Relaxed structures from a DFT study of interstitial B at the (101) twin boundary in MnP-type NiSi

They can include metastable forms and reference structures, such as a clean host or a free molecule. Learned potentials proposed many of the starting structures, and made any amorphous part.

A bicrystal and its third vector (BNi112Si112), relaxed in r2SCAN:
225
Lattice="6.6893 7.5588 -0.0062 -6.6893 7.5588 -0.006 -0.0003 -0.0215 26.6634" pbc="T T T"
Si -4.182 5.127 0.214
Si 2.506 5.125 0.208
Si -0.836 4.466 0.306
Ni 0.572 6.386 0.346
Ni 4.441 6.388 0.344
Si -0.837 12.027 0.292
Ni 0.572 13.947 0.344
Ni -2.246 6.388 0.351
Ni -2.636 4.139 1.705
Ni 0.962 4.139 1.702
Ni -2.636 11.698 1.692
Ni 0.962 11.698 1.699
Si 0.84 1.82 1.822
Ni -4.179 7.776 1.773
Ni 2.507 7.775 1.781
Si -2.513 9.381 1.816
Si 0.84 9.381 1.821
Si 4.173 9.381 1.823
Ni -0.837 7.817 1.904
Ni 5.85 7.818 1.909
Si -2.504 6.304 2.591
Si 0.832 6.304 2.587
Si 4.182 6.304 2.584
Si 0.832 13.865 2.584
Si -0.839 4.368 3.204
Si -0.838 11.928 3.186
Si 2.51 4.402 3.317
Si 2.508 11.962 3.313
Si -4.179 8.864 3.823
Si 2.505 8.86 3.831
Si -0.839 1.305 3.891
Si -0.835 8.86 3.88
Ni -2.508 2.865 4.034
Ni 0.83 2.867 4.027
Ni -2.501 10.424 4.021
Ni 0.83 10.423 4.027
Ni -4.179 6.611 4.137
Ni -0.838 6.574 4.147
Ni 2.508 6.609 4.134
Ni -0.839 14.135 4.131
Ni -5.849 8.213 5.446
Ni -0.841 4.366 5.511
Ni 2.512 4.366 5.545
Ni -2.509 8.212 5.454
Ni 0.84 8.205 5.459
Ni 4.17 8.213 5.46
Ni -0.836 11.92 5.492
Ni 2.506 11.917 5.54
Si 0.834 5.943 5.687
Si -2.51 5.952 5.701
Si 4.183 5.953 5.694
Si 0.834 13.502 5.668
Si -2.514 2.858 6.304
Si 0.833 2.861 6.294
Si -2.497 10.417 6.291
Si 0.832 10.404 6.293
Si -4.175 8.493 7.013
Si -0.838 8.473 7.03
Si 2.508 8.479 7.04
Si 5.846 8.487 7.015
Si -4.186 5.388 7.646
Si -0.848 5.394 7.649
Si -0.832 12.94 7.621
Si 2.519 5.4 7.655
Ni -5.854 6.98 7.769
Ni -2.524 6.977 7.838
Ni 0.835 6.974 7.8
Ni 4.195 6.977 7.831
Ni -0.842 3.13 7.868
Ni 2.513 3.133 7.865
Ni -0.825 10.682 7.867
Ni 2.495 10.685 7.876
Ni 0.834 4.746 9.188
Ni -2.528 4.767 9.204
Ni 4.2 4.767 9.197
Ni 0.834 12.273 9.205
Ni -4.185 8.471 9.287
Ni -0.844 8.47 9.304
Ni 2.514 8.471 9.31
Ni 5.856 8.471 9.293
Si 0.835 2.485 9.449
Si -2.504 10.035 9.424
Si 4.175 10.035 9.43
Si 0.835 10.025 9.518
Si -5.855 6.912 9.97
Si 0.835 6.951 10.037
Si -2.559 6.978 10.15
Si 4.232 6.979 10.143
Si -0.855 5.057 10.732
Si 2.525 5.055 10.726
Si -4.185 5.019 10.769
Si -0.834 12.58 10.757
Ni -2.496 3.509 11.424
Ni -2.52 11.068 11.412
Si -0.812 1.979 11.466
Ni 0.834 3.595 11.464
Si -4.207 9.539 11.453
Si -0.846 9.508 11.514
Si 2.517 9.509 11.521
Ni -0.766 7.195 11.629
Ni 2.437 7.195 11.622
Ni 0.834 11.105 11.593
Ni -4.432 7.218 11.695
Ni 6.102 7.218 11.689
Ni -3.874 4.893 13.002
Ni -1.051 4.919 12.984
Ni 2.723 4.92 12.978
Si -2.535 6.831 13.043
Si 4.205 6.831 13.037
Ni -1.144 12.451 12.99
Si 0.836 6.295 13.103
B -5.853 8.033 13.142
Si 0.836 13.454 13.177
Si 0.836 2.757 13.513
Si -2.492 3.043 13.625
Si 0.836 9.906 13.564
Si -2.527 10.602 13.613
Ni -0.993 1.156 13.671
Ni -4.024 8.716 13.659
Ni -1.115 8.685 13.676
Ni 2.786 8.685 13.682
Ni -0.729 10.919 15.029
Ni 2.399 10.919 15.036
Ni -0.738 3.41 15.063
Ni 2.409 3.41 15.057
Si 2.509 5.728 15.147
Ni -5.855 7.259 15.093
Ni 0.834 7.329 15.117
Si -4.164 5.666 15.194
Si -0.837 5.726 15.154
Ni -2.538 7.274 15.244
Ni 4.211 7.275 15.238
Si -0.854 13.224 15.182
Si -0.832 1.235 15.938
Si -4.187 8.793 15.926
Si -0.854 8.769 15.922
Si 2.524 8.767 15.927
Si -2.504 10.711 16.541
Si 0.835 3.118 16.65
Si -2.513 3.152 16.553
Si 0.835 10.674 16.642
Si -2.513 6.217 17.229
Si 0.835 6.227 17.158
Si 4.184 6.218 17.223
Si 0.835 13.768 17.179
Ni -0.836 4.665 17.367
Ni 2.506 4.666 17.36
Ni -0.841 12.204 17.363
Ni 2.511 12.204 17.369
Ni -5.855 8.463 17.457
Ni -2.517 8.5 17.472
Ni 0.834 8.472 17.466
Ni 4.19 8.5 17.478
Ni -2.508 3.156 18.847
Ni -4.188 6.868 18.803
Ni -0.834 6.866 18.797
Ni 2.504 6.869 18.788
Ni 5.858 6.865 18.8
Ni -2.511 10.715 18.835
Ni 0.835 3.162 18.881
Ni 0.835 10.714 18.875
Si -0.835 1.569 19.036
Si -4.184 9.134 19.012
Si -0.839 9.126 19.022
Si 2.51 9.132 19.016
Si -0.84 4.663 19.64
Si 2.51 4.669 19.63
Si -0.841 12.217 19.635
Si 2.511 12.223 19.637
Si -2.505 6.596 20.372
Si 0.832 6.594 20.367
Si 4.183 6.596 20.365
Si 0.832 14.148 20.372
Si 0.834 2.126 20.982
Si -2.507 9.689 20.968
Si 0.834 9.682 20.983
Si 4.18 9.689 20.974
Ni -4.181 8.1 21.115
Ni 2.509 8.1 21.121
Ni -2.512 4.391 21.212
Ni 0.84 4.392 21.207
Ni -0.838 8.101 21.156
Ni 5.852 8.102 21.161
Ni 0.84 11.947 21.209
Ni -2.517 11.95 21.199
Ni -0.837 2.753 22.53
Ni -4.182 10.346 22.524
Ni -0.838 10.313 22.519
Ni 2.508 10.348 22.531
Ni -5.86 6.603 22.644
Ni -2.504 6.605 22.642
Ni 0.83 6.604 22.635
Ni 4.185 6.605 22.636
Si -4.181 5.041 22.84
Si -0.836 5.041 22.784
Si 2.507 5.041 22.833
Si -0.838 12.599 22.772
Si -4.182 8.14 23.343
Si 2.507 8.141 23.348
Si -0.837 8.107 23.462
Si 5.852 8.107 23.469
Si 0.831 2.483 24.08
Si -2.506 10.041 24.072
Si 0.832 10.043 24.079
Si 4.184 10.041 24.079
Ni -0.84 11.555 24.749
Ni -0.838 3.996 24.761
Si -2.514 5.56 24.847
Si 0.84 5.558 24.842
Si 4.173 5.56 24.841
Si 0.84 13.116 24.843
Ni 2.508 3.954 24.883
Ni 2.51 11.514 24.883
Ni -5.728 7.876 24.958
Ni -2.635 7.877 24.958
Ni 0.961 7.876 24.964
Ni 4.053 7.877 24.963
Ni -2.248 2.565 26.325
Ni 0.572 2.565 26.319
Ni -2.248 10.124 26.313
Ni 0.572 10.124 26.318
Si -0.837 8.204 26.36
Si 5.851 8.204 26.365
Si -4.183 8.863 26.45
Si 2.507 8.86 26.457
